Relaxed surfaces of CsRuIrAs2 (I-4m2)

Miller indices refer to the conventional cell with roughly a = 4.1 Å, c = 14.9 Å. A slab's termination, or an adsorbate's site, needn't be the most stable one. Unless it was free, the lattice is the bulk crystal's, which may come from another functional.

A (001) slab (8 As, 4 Cs, 4 Ir and 4 Ru atoms), relaxed in r2SCAN:
20
Lattice="5.7483 0 0 0 5.7483 0 0 0 31.1189" pbc="T T F"
Cs 0 0 8.52
As 2.874 0 10.544
As 0 2.874 10.544
Ru 1.443 1.443 11.876
Ir 4.307 1.441 11.875
Ir 1.441 4.307 11.875
Ru 4.305 4.305 11.876
As 0 0 13.192
As 2.874 2.874 13.204
Cs 2.874 0 15.559
Cs 0 2.874 15.559
As 0 0 17.915
As 2.874 2.874 17.927
Ir 1.433 1.433 19.244
Ru 4.317 1.431 19.243
Ru 1.431 4.317 19.243
Ir 4.315 4.315 19.244
As 2.874 0 20.574
As 0 2.874 20.574
Cs 2.874 2.874 22.599

A (001) slab (4 As, 2 Cs, 2 Ir and 2 Ru atoms), relaxed in r2SCAN with the first 4 atoms held:
10
Lattice="4.0646 0 0 0 4.0646 0 0 0 28.759" pbc="T T F"
Cs 0 0 13.2
As 2.032 2.032 15.559
Ir 2.032 0 16.884
Ru 0 2.032 16.884
As 0 0 8.235
Ru 2.032 0 9.552
Ir 0 2.032 9.569
As 2.032 2.032 10.89
As 0 0 18.207
Cs 2.032 2.032 20.231
